Relaxed structures from a DFT study of these cases:
- HfCl4 adsorbed on a full inhibitor layer of ethanol (bound by EtOH → C2H5O* + ½ H2; 6.7 per nm²) on bare TiN(100)
- the reaction HfCl4 → HfCl3* + Cl* at a full inhibitor layer of ethanol (bound by EtOH → C2H5O* + ½ H2; 6.7 per nm²) on bare TiN(100)
- the reaction [C2H5O]* + HfCl4 → Cl* + [C2H5O]HfCl3 at a full inhibitor layer of ethanol (bound by EtOH → C2H5O* + ½ H2; 6.7 per nm²) on bare TiN(100)
- HfCl4 adsorbed on a full inhibitor layer of ethanol (bound by EtOH → C2H5O* + ½ H2; 6.7 per nm²), less one molecule per cell, on bare TiN(100)
- the reaction HfCl4 → HfCl3* + Cl* at a full inhibitor layer of ethanol (bound by EtOH → C2H5O* + ½ H2; 6.7 per nm²), less one molecule per cell, on bare TiN(100)
- the reaction HfCl4 → HfCl4* (between the inhibitors) at a full inhibitor layer of ethanol (bound by EtOH → C2H5O* + ½ H2; 6.7 per nm²), less one molecule per cell, on bare TiN(100)
- the reaction [C2H5O]* + HfCl4 → Cl* + [C2H5O]HfCl3 at a full inhibitor layer of ethanol (bound by EtOH → C2H5O* + ½ H2; 6.7 per nm²), less one molecule per cell, on bare TiN(100)

They can include metastable forms and reference structures, such as a clean host or a free molecule. Learned potentials proposed many of the starting structures, and made any amorphous part.

A slab (C22H55N80O11Ti80), relaxed in r2SCAN+rVV10 with the first 80 atoms held:
248
Lattice="13.3585 0 0 0 13.3585 0 0 0 25" pbc="T T F"
N 0 0 6
N 6.679 0 6
Ti 4.676 0.668 6
Ti 11.355 0.668 6
N 2.672 1.336 6
N 9.351 1.336 6
Ti 0.668 2.004 6
Ti 7.347 2.004 6
N 5.343 2.672 6
N 12.023 2.672 6
Ti 3.34 3.34 6
Ti 10.019 3.34 6
N 1.336 4.008 6
N 8.015 4.008 6
Ti 6.011 4.676 6
Ti 12.691 4.676 6
N 4.008 5.343 6
N 10.687 5.343 6
Ti 2.004 6.011 6
Ti 8.683 6.011 6
N 0 6.679 6
N 6.679 6.679 6
Ti 4.676 7.347 6
Ti 11.355 7.347 6
N 2.672 8.015 6
N 9.351 8.015 6
Ti 0.668 8.683 6
Ti 7.347 8.683 6
N 5.343 9.351 6
N 12.023 9.351 6
Ti 3.34 10.019 6
Ti 10.019 10.019 6
N 1.336 10.687 6
N 8.015 10.687 6
Ti 6.011 11.355 6
Ti 12.691 11.355 6
N 4.008 12.023 6
N 10.687 12.023 6
Ti 2.004 12.691 6
Ti 8.683 12.691 6
Ti 0 0 8.112
Ti 6.679 0 8.112
N 4.676 0.668 8.112
N 11.355 0.668 8.112
Ti 2.672 1.336 8.112
Ti 9.351 1.336 8.112
N 0.668 2.004 8.112
N 7.347 2.004 8.112
Ti 5.343 2.672 8.112
Ti 12.023 2.672 8.112
N 3.34 3.34 8.112
N 10.019 3.34 8.112
Ti 1.336 4.008 8.112
Ti 8.015 4.008 8.112
N 6.011 4.676 8.112
N 12.691 4.676 8.112
Ti 4.008 5.343 8.112
Ti 10.687 5.343 8.112
N 2.004 6.011 8.112
N 8.683 6.011 8.112
Ti 0 6.679 8.112
Ti 6.679 6.679 8.112
N 4.676 7.347 8.112
N 11.355 7.347 8.112
Ti 2.672 8.015 8.112
Ti 9.351 8.015 8.112
N 0.668 8.683 8.112
N 7.347 8.683 8.112
Ti 5.343 9.351 8.112
Ti 12.023 9.351 8.112
N 3.34 10.019 8.112
N 10.019 10.019 8.112
Ti 1.336 10.687 8.112
Ti 8.015 10.687 8.112
N 6.011 11.355 8.112
N 12.691 11.355 8.112
Ti 4.008 12.023 8.112
Ti 10.687 12.023 8.112
N 2.004 12.691 8.112
N 8.683 12.691 8.112
Ti 4.673 0.636 10.222
Ti 11.364 0.71 10.221
N 9.35 1.333 10.243
Ti 0.673 2 10.217
Ti 7.352 2.013 10.231
N 5.347 2.671 10.247
Ti 3.346 3.33 10.218
Ti 10.019 3.365 10.227
N 1.334 4.021 10.235
Ti 12.65 4.647 10.213
Ti 6.021 4.706 10.228
Ti 2.041 6.042 10.21
Ti 8.671 5.97 10.227
N 0.002 6.667 10.234
Ti 4.668 7.32 10.222
Ti 11.351 7.362 10.221
N 9.345 8.003 10.237
Ti 0.668 8.681 10.217
Ti 7.35 8.687 10.23
N 5.345 9.352 10.245
Ti 3.339 10.015 10.226
Ti 10.016 10.021 10.223
N 1.34 10.697 10.229
Ti 12.682 11.318 10.22
Ti 6.015 11.386 10.223
N 10.682 12.035 10.235
Ti 2.042 12.723 10.214
Ti 8.64 12.661 10.213
N 0.003 13.349 10.236
N 6.676 0.008 10.267
N 2.678 1.343 10.259
N 12.021 2.672 10.261
N 8.012 4 10.264
N 4.012 5.337 10.264
N 10.682 5.351 10.27
N 6.682 6.684 10.269
N 2.674 8.023 10.258
N 12.021 9.346 10.254
N 8.01 10.681 10.262
N 4.01 12.017 10.269
Ti -0.001 0.017 12.216
Ti 9.359 1.334 12.215
Ti 5.345 2.672 12.218
Ti 1.338 3.995 12.203
Ti 13.354 6.691 12.207
Ti 9.359 8.029 12.216
Ti 5.344 9.353 12.213
Ti 1.325 10.678 12.204
Ti 10.696 12.005 12.206
N 4.675 0.674 12.322
N 11.349 0.651 12.35
N 0.667 2.01 12.297
N 7.352 2.008 12.312
N 3.336 3.334 12.293
N 10.022 3.325 12.316
N 6.013 4.663 12.309
N 12.715 4.677 12.307
N 1.986 6.012 12.318
N 8.68 6.01 12.327
N 4.665 7.362 12.301
N 11.36 7.365 12.308
N 0.663 8.686 12.302
N 7.348 8.69 12.303
N 3.336 10.012 12.312
N 10.026 10.018 12.312
N 6.014 11.343 12.324
N 12.695 11.364 12.341
N 1.986 12.696 12.299
N 8.697 12.69 12.313
Ti 10.68 5.34 12.52
Ti 3.984 5.351 12.534
Ti 2.672 1.351 12.595
Ti 12.041 2.671 12.562
Ti 8.011 3.991 12.644
Ti 6.689 6.673 12.552
Ti 2.664 8.026 12.569
Ti 12.028 9.345 12.56
Ti 8.013 10.686 12.581
Ti 3.987 12.024 12.578
Ti 6.672 13.356 12.569
O 3.982 5.18 14.35
O 10.879 5.471 14.342
O 6.849 0.063 14.377
O 2.607 1.409 14.389
O 12.036 2.599 14.387
O 8.029 3.975 14.435
O 6.583 6.861 14.363
O 2.562 8.005 14.382
O 12.139 9.408 14.403
O 8.154 10.524 14.397
O 3.878 11.895 14.369
H 12.527 6.67 14.56
H 4.576 3.246 14.745
H 1.194 12.548 14.834
H 0.119 0.623 14.942
H 9.889 9.548 14.904
H 8.79 13.085 14.919
H 8.235 1.424 14.996
H 4.801 7.625 15.004
H 8.404 8.579 15.019
H 6.161 8.775 14.969
H 0.596 10.174 14.989
H 12.594 11.307 15.02
C 11.978 5.869 15.097
H 3.726 9.984 15.088
C 7.944 0.379 15.191
H 10.966 1.072 15.233
H 10.15 2.65 15.167
C 4.571 4.251 15.213
H 12.664 5.018 15.218
C 5.873 7.732 15.204
C 8.832 9.581 15.198
C 12.876 10.265 15.23
C 11.117 2.16 15.348
H 1.839 6.324 15.285
H 0.759 7.74 15.292
C 0.92 0.057 15.435
H 5.614 4.542 15.379
C 1.804 7.416 15.402
C 3.788 11.017 15.456
C 2.135 0.945 15.617
C 8.27 4.571 15.69
H 9.332 4.82 15.74
H 7.71 5.509 15.72
H 5.901 11.046 15.823
H 2.848 11.218 15.995
H 2.942 0.389 16.112
H 1.883 1.806 16.249
H 2.759 3.9 16.312
H 10.942 7.324 16.296
C 11.557 6.434 16.44
C 4.973 11.2 16.379
H 0.536 13.064 16.396
C 3.798 4.169 16.514
C 7.623 0.195 16.661
C 6.168 7.444 16.665
C 8.724 9.937 16.668
C 12.659 9.962 16.699
C 11.607 2.465 16.751
H 6.837 3.346 16.762
C 7.877 3.666 16.838
C 2.323 7.814 16.77
H 4.99 12.213 16.782
H 12.58 2.002 16.927
H 8.503 2.775 16.876
H 11.709 3.542 16.894
H 5.836 6.437 16.929
H 3.363 7.509 16.888
H 7.237 7.517 16.872
H 2.26 8.896 16.91
H 12.971 8.947 16.94
H 9.182 10.91 16.856
H 7.377 12.514 16.864
H 6.779 0.821 16.954
H 3.808 5.131 17.029
H 10.982 5.698 17.007
H 12.434 6.707 17.031
H 7.681 9.979 16.987
H 11.604 10.069 16.957
H 4.229 3.413 17.176
H 4.924 10.491 17.21
H 8.487 0.471 17.271
H 5.647 8.158 17.305
H 9.24 9.189 17.275
H 13.238 10.656 17.314
H 10.904 2.083 17.494
H 1.733 7.332 17.554
H 8.002 4.206 17.781

A slab (C22Cl4H55HfN80O11Ti80), relaxed in r2SCAN+rVV10 with the first 80 atoms held:
253
Lattice="13.3585 0 0 0 13.3585 0 0 0 30" pbc="T T F"
N 0 0 6
N 6.679 0 6
Ti 4.676 0.668 6
Ti 11.355 0.668 6
N 2.672 1.336 6
N 9.351 1.336 6
Ti 0.668 2.004 6
Ti 7.347 2.004 6
N 5.343 2.672 6
N 12.023 2.672 6
Ti 3.34 3.34 6
Ti 10.019 3.34 6
N 1.336 4.008 6
N 8.015 4.008 6
Ti 6.011 4.676 6
Ti 12.691 4.676 6
N 4.008 5.343 6
N 10.687 5.343 6
Ti 2.004 6.011 6
Ti 8.683 6.011 6
N 0 6.679 6
N 6.679 6.679 6
Ti 4.676 7.347 6
Ti 11.355 7.347 6
N 2.672 8.015 6
N 9.351 8.015 6
Ti 0.668 8.683 6
Ti 7.347 8.683 6
N 5.343 9.351 6
N 12.023 9.351 6
Ti 3.34 10.019 6
Ti 10.019 10.019 6
N 1.336 10.687 6
N 8.015 10.687 6
Ti 6.011 11.355 6
Ti 12.691 11.355 6
N 4.008 12.023 6
N 10.687 12.023 6
Ti 2.004 12.691 6
Ti 8.683 12.691 6
Ti 0 0 8.112
Ti 6.679 0 8.112
N 4.676 0.668 8.112
N 11.355 0.668 8.112
Ti 2.672 1.336 8.112
Ti 9.351 1.336 8.112
N 0.668 2.004 8.112
N 7.347 2.004 8.112
Ti 5.343 2.672 8.112
Ti 12.023 2.672 8.112
N 3.34 3.34 8.112
N 10.019 3.34 8.112
Ti 1.336 4.008 8.112
Ti 8.015 4.008 8.112
N 6.011 4.676 8.112
N 12.691 4.676 8.112
Ti 4.008 5.343 8.112
Ti 10.687 5.343 8.112
N 2.004 6.011 8.112
N 8.683 6.011 8.112
Ti 0 6.679 8.112
Ti 6.679 6.679 8.112
N 4.676 7.347 8.112
N 11.355 7.347 8.112
Ti 2.672 8.015 8.112
Ti 9.351 8.015 8.112
N 0.668 8.683 8.112
N 7.347 8.683 8.112
Ti 5.343 9.351 8.112
Ti 12.023 9.351 8.112
N 3.34 10.019 8.112
N 10.019 10.019 8.112
Ti 1.336 10.687 8.112
Ti 8.015 10.687 8.112
N 6.011 11.355 8.112
N 12.691 11.355 8.112
Ti 4.008 12.023 8.112
Ti 10.687 12.023 8.112
N 2.004 12.691 8.112
N 8.683 12.691 8.112
Ti 4.667 0.634 10.225
Ti 11.367 0.658 10.229
N 9.354 1.333 10.246
Ti 7.353 2.009 10.227
N 5.342 2.673 10.247
Ti 3.33 3.359 10.227
Ti 10.02 3.371 10.23
N 1.331 4.013 10.246
Ti 6.025 4.706 10.226
Ti 12.675 4.657 10.219
Ti 2.038 6.024 10.226
Ti 8.669 5.969 10.224
N 0.003 6.674 10.232
Ti 4.663 7.317 10.215
Ti 11.347 7.35 10.222
N 2.673 8.024 10.247
N 9.348 8.01 10.237
Ti 0.664 8.683 10.21
Ti 7.351 8.687 10.217
N 12.018 9.343 10.246
N 5.345 9.351 10.237
Ti 3.344 10.019 10.216
Ti 10.027 10.041 10.222
N 1.332 10.691 10.229
Ti 12.662 11.337 10.232
Ti 6.025 11.388 10.212
Ti 2.018 12.708 10.215
Ti 8.662 12.658 10.222
N 6.681 0.009 10.257
N 2.676 1.345 10.261
N 12.019 2.663 10.26
N 8.009 4.001 10.261
N 4.015 5.342 10.263
N 10.683 5.348 10.261
N 6.682 6.685 10.264
N 8.013 10.68 10.254
N 4.011 12.016 10.256
N 10.68 12.027 10.263
N 0.004 13.351 10.252
Ti 0.672 2.002 10.384
Ti 9.35 1.337 12.222
Ti 5.35 2.676 12.211
Ti 13.346 6.697 12.201
Ti 9.363 8.02 12.206
Ti 5.336 9.352 12.202
Ti 1.339 10.67 12.201
N 4.682 0.667 12.314
N 11.345 0.654 12.286
N 7.349 2.012 12.319
N 10.008 3.338 12.323
N 3.36 3.351 12.301
Ti 1.353 4.046 12.318
N 6.015 4.672 12.305
N 12.685 4.692 12.277
N 2.007 6.047 12.295
N 8.676 6.022 12.318
N 4.672 7.374 12.285
N 11.355 7.353 12.305
N 0.664 8.683 12.293
N 7.348 8.687 12.265
N 3.338 10.011 12.298
N 10.017 9.998 12.306
N 6.018 11.341 12.306
N 12.686 11.318 12.309
N 2.013 12.673 12.269
N 8.67 12.69 12.271
Ti 13.351 13.313 12.33
Ti 2.691 1.327 12.385
Ti 12.011 2.671 12.376
Ti 10.669 12.011 12.426
N 0.672 2.001 12.543
Ti 6.692 6.702 12.547
Ti 10.691 5.336 12.556
Ti 4.021 5.359 12.576
Ti 2.661 8.024 12.584
Ti 12.034 9.344 12.623
Ti 7.993 10.669 12.592
Ti 3.998 12.009 12.562
Ti 6.681 13.354 12.571
Ti 8.006 4.002 12.65
O 6.596 6.989 14.346
O 3.914 11.869 14.341
O 6.765 0.096 14.359
O 7.987 4.048 14.442
O 4.12 5.303 14.37
O 10.839 5.433 14.355
O 2.582 8.073 14.387
O 12.145 9.279 14.413
O 8.048 10.411 14.375
H 10.25 1.422 14.512
O 2.65 1.463 14.459
O 12.028 2.431 14.456
Cl 10.482 12.186 14.737
H 4.476 0.593 14.778
Hf 0.67 1.994 14.768
Cl 1.217 4.381 14.774
Cl 0.238 12.952 14.83
H 12.475 6.529 14.917
H 6.154 8.924 14.851
H 9.83 9.536 14.877
H 4.404 2.346 14.992
H 10.193 3.132 15.015
H 4.814 7.757 14.988
H 8.386 8.506 15.037
H 8.126 1.44 15.085
C 10.764 2.208 15.092
H 3.369 10.057 15.086
C 3.884 1.404 15.191
H 5.267 3.816 15.175
C 5.888 7.896 15.158
C 8.78 9.524 15.192
C 11.51 6.188 15.327
C 7.231 0.895 15.412
C 4.868 4.802 15.444
H 0.921 7.474 15.406
H 0.516 9.82 15.356
C 3.552 11.077 15.441
H 10.931 7.098 15.531
C 2.012 7.477 15.525
C 12.789 9.842 15.534
H 6.476 1.661 15.629
H 5.745 5.432 15.566
H 2.343 6.44 15.561
H 12.48 10.883 15.609
C 8.231 4.695 15.673
H 9.297 4.91 15.722
H 7.711 5.655 15.653
H 2.607 11.463 15.849
H 5.596 10.817 16.054
H 12.271 4.463 16.369
H 8.341 12.733 16.431
C 10.86 1.717 16.515
C 4.636 11.092 16.497
C 7.53 0.068 16.642
H 11.501 0.84 16.587
H 3.169 4.134 16.618
C 11.752 5.393 16.595
C 6.22 7.719 16.633
C 3.727 1.2 16.678
C 4.072 4.73 16.731
C 8.694 9.915 16.655
H 9.863 1.415 16.838
H 6.761 3.6 16.844
H 7.298 7.698 16.789
H 12.785 8.096 16.835
C 2.395 8.177 16.813
C 12.439 9.129 16.823
H 2.039 9.207 16.848
H 9.279 10.815 16.839
H 3.127 0.311 16.884
C 7.815 3.874 16.875
H 3.479 8.182 16.941
H 7.661 10.102 16.95
H 4.735 12.084 16.932
H 6.653 12.855 16.943
H 8.405 2.962 16.957
H 5.799 6.799 17.036
H 11.36 9.14 16.977
H 4.722 1.049 17.106
H 10.816 5.157 17.106
H 3.78 5.728 17.062
H 3.261 2.04 17.182
Cl 0.649 2.139 17.173
H 11.233 2.486 17.189
H 5.817 8.553 17.209
H 12.375 5.964 17.287
H 9.086 9.112 17.284
H 4.391 10.394 17.299
H 7.818 0.715 17.475
H 4.685 4.285 17.519
H 1.958 7.638 17.657
H 12.904 9.654 17.66
H 7.985 4.465 17.779

A slab (C22Cl4H55HfN80O11Ti80), relaxed in r2SCAN+rVV10 with the first 80 atoms held:
253
Lattice="13.3585 0 0 0 13.3585 0 0 0 30" pbc="T T F"
N 0 0 6
N 6.679 0 6
Ti 4.676 0.668 6
Ti 11.355 0.668 6
N 2.672 1.336 6
N 9.351 1.336 6
Ti 0.668 2.004 6
Ti 7.347 2.004 6
N 5.343 2.672 6
N 12.023 2.672 6
Ti 3.34 3.34 6
Ti 10.019 3.34 6
N 1.336 4.008 6
N 8.015 4.008 6
Ti 6.011 4.676 6
Ti 12.691 4.676 6
N 4.008 5.343 6
N 10.687 5.343 6
Ti 2.004 6.011 6
Ti 8.683 6.011 6
N 0 6.679 6
N 6.679 6.679 6
Ti 4.676 7.347 6
Ti 11.355 7.347 6
N 2.672 8.015 6
N 9.351 8.015 6
Ti 0.668 8.683 6
Ti 7.347 8.683 6
N 5.343 9.351 6
N 12.023 9.351 6
Ti 3.34 10.019 6
Ti 10.019 10.019 6
N 1.336 10.687 6
N 8.015 10.687 6
Ti 6.011 11.355 6
Ti 12.691 11.355 6
N 4.008 12.023 6
N 10.687 12.023 6
Ti 2.004 12.691 6
Ti 8.683 12.691 6
Ti 0 0 8.112
Ti 6.679 0 8.112
N 4.676 0.668 8.112
N 11.355 0.668 8.112
Ti 2.672 1.336 8.112
Ti 9.351 1.336 8.112
N 0.668 2.004 8.112
N 7.347 2.004 8.112
Ti 5.343 2.672 8.112
Ti 12.023 2.672 8.112
N 3.34 3.34 8.112
N 10.019 3.34 8.112
Ti 1.336 4.008 8.112
Ti 8.015 4.008 8.112
N 6.011 4.676 8.112
N 12.691 4.676 8.112
Ti 4.008 5.343 8.112
Ti 10.687 5.343 8.112
N 2.004 6.011 8.112
N 8.683 6.011 8.112
Ti 0 6.679 8.112
Ti 6.679 6.679 8.112
N 4.676 7.347 8.112
N 11.355 7.347 8.112
Ti 2.672 8.015 8.112
Ti 9.351 8.015 8.112
N 0.668 8.683 8.112
N 7.347 8.683 8.112
Ti 5.343 9.351 8.112
Ti 12.023 9.351 8.112
N 3.34 10.019 8.112
N 10.019 10.019 8.112
Ti 1.336 10.687 8.112
Ti 8.015 10.687 8.112
N 6.011 11.355 8.112
N 12.691 11.355 8.112
Ti 4.008 12.023 8.112
Ti 10.687 12.023 8.112
N 2.004 12.691 8.112
N 8.683 12.691 8.112
Ti 4.668 0.638 10.214
Ti 0.684 1.997 10.215
Ti 7.371 1.999 10.244
N 5.35 2.67 10.244
Ti 3.338 3.335 10.216
Ti 10.006 3.364 10.24
N 1.329 4.018 10.233
Ti 6.021 4.711 10.222
Ti 12.65 4.661 10.226
Ti 2.047 6.036 10.207
Ti 8.677 5.972 10.23
N 0.003 6.671 10.228
Ti 4.671 7.318 10.22
Ti 11.348 7.364 10.218
N 9.347 8.012 10.241
Ti 0.668 8.68 10.21
Ti 7.348 8.681 10.23
N 5.346 9.349 10.242
Ti 3.343 10.004 10.216
Ti 10.02 10.044 10.237
N 1.338 10.695 10.228
Ti 12.67 11.325 10.212
Ti 6.026 11.381 10.221
N 10.683 12.036 10.247
Ti 2.039 12.715 10.204
Ti 8.664 12.666 10.236
N 13.355 13.353 10.236
N 6.679 0.005 10.261
Ti 11.326 0.691 10.267
N 2.676 1.34 10.25
N 9.348 1.335 10.255
N 12.018 2.67 10.272
N 8.008 4.002 10.266
N 4.013 5.336 10.261
N 10.682 5.35 10.272
N 6.683 6.685 10.264
N 2.677 8.017 10.254
N 12.02 9.35 10.255
N 8.015 10.681 10.262
N 4.012 12.011 10.261
Ti 0.005 0.011 12.208
Ti 5.337 2.665 12.208
Ti 1.342 3.992 12.201
Ti 13.354 6.686 12.197
Ti 9.36 8.038 12.214
Ti 5.341 9.351 12.212
Ti 1.336 10.673 12.199
N 4.666 0.676 12.29
Ti 9.343 1.344 12.31
N 0.667 2.006 12.315
N 7.323 2.008 12.311
N 3.332 3.327 12.299
N 10.024 3.347 12.339
N 6.001 4.668 12.296
N 12.706 4.682 12.337
N 1.988 6.004 12.302
N 8.68 6.024 12.31
N 4.673 7.357 12.315
N 11.368 7.373 12.294
N 0.673 8.68 12.282
N 7.349 8.686 12.306
N 3.328 9.998 12.296
N 10.031 10.009 12.337
N 6.013 11.331 12.293
N 12.714 11.359 12.296
Ti 10.705 12.026 12.303
N 1.988 12.684 12.309
N 8.681 12.68 12.31
N 11.371 0.676 12.371
Ti 12.031 2.661 12.35
Ti 3.996 5.348 12.544
Ti 3.979 12.026 12.519
Ti 2.67 1.336 12.553
Ti 7.986 4.01 12.627
Ti 10.691 5.354 12.556
Ti 6.691 6.681 12.585
Ti 2.666 8.01 12.562
Ti 12.046 9.359 12.571
Ti 8.015 10.674 12.637
Ti 6.67 13.33 12.556
O 6.541 0.037 14.346
O 3.979 11.804 14.334
O 2.612 1.249 14.362
O 7.908 4.044 14.404
O 3.983 5.155 14.356
O 10.732 5.651 14.354
O 6.662 6.817 14.39
O 2.514 7.884 14.378
O 12.309 9.437 14.375
O 8.005 10.648 14.411
H 4.426 9.816 14.544
H 12.867 4.438 14.612
O 12.208 2.489 14.721
H 4.054 3.148 14.765
H 11.016 7.638 14.77
Cl 9.101 1.367 14.856
H 0.927 9.501 14.917
H 0.068 11.059 14.949
Cl 11.079 12.213 14.856
H 5.564 4.061 15.027
H 1.873 6.034 14.957
H 1.935 12.794 15.029
H 4.886 0.945 15.102
C 4.473 4.094 15.141
H 9.394 7.002 15.105
H 0.665 7.341 15.094
H 6.419 8.706 15.119
C 4.539 10.772 15.092
H 6.384 1.905 15.152
C 10.471 6.773 15.162
C 1.734 7.087 15.234
H 4.986 7.648 15.205
C 13.332 9.985 15.175
H 5.611 10.969 15.206
C 1.943 0.489 15.336
C 5.964 0.898 15.294
C 6.077 7.682 15.331
H 0.903 0.836 15.381
C 12.707 3.695 15.391
H 1.427 3.123 15.52
H 9.425 4.178 15.739
C 8.366 4.434 15.676
H 8.27 5.52 15.729
Hf 11.29 1.126 15.815
H 10.125 9.844 15.771
C 8.217 10.847 15.779
H 8.585 11.867 15.926
H 11.91 4.069 16.031
C 0.607 3.439 16.17
H 8.758 8.821 16.23
C 9.185 9.819 16.322
H 2.779 10.469 16.284
H 7.254 10.77 16.301
C 3.851 10.606 16.431
H 3.627 0.257 16.633
C 4.089 4.24 16.6
C 10.886 6.554 16.605
C 13.026 9.812 16.648
C 6.24 0.421 16.706
C 2.606 0.628 16.688
H 3.009 4.306 16.709
H 0.892 4.373 16.661
H 11.963 6.376 16.667
C 2.134 7.296 16.68
H 7.71 2.722 16.83
C 7.615 3.805 16.829
H 6.563 4.072 16.82
H 3.184 7.031 16.812
C 6.451 7.304 16.751
H 7.312 0.393 16.905
H 0.466 2.686 16.95
H 7.529 7.355 16.911
H 12.917 8.754 16.897
H 4.241 9.723 16.944
H 12.106 10.334 16.908
H 5.837 12.777 16.856
H 2.633 1.67 17.009
H 4.527 5.134 17.043
H 6.129 6.29 16.98
H 1.995 8.333 16.979
H 10.371 5.706 17.059
H 4.003 11.475 17.071
H 4.436 3.372 17.165
H 10.664 7.45 17.19
H 1.533 6.665 17.341
H 0.472 10.234 17.254
H 2.066 0.049 17.436
H 5.774 1.092 17.431
H 9.39 10.011 17.379
Cl 12.708 13.348 17.37
H 5.972 7.988 17.458
Cl 10.503 2.371 17.663
H 8.049 4.175 17.761
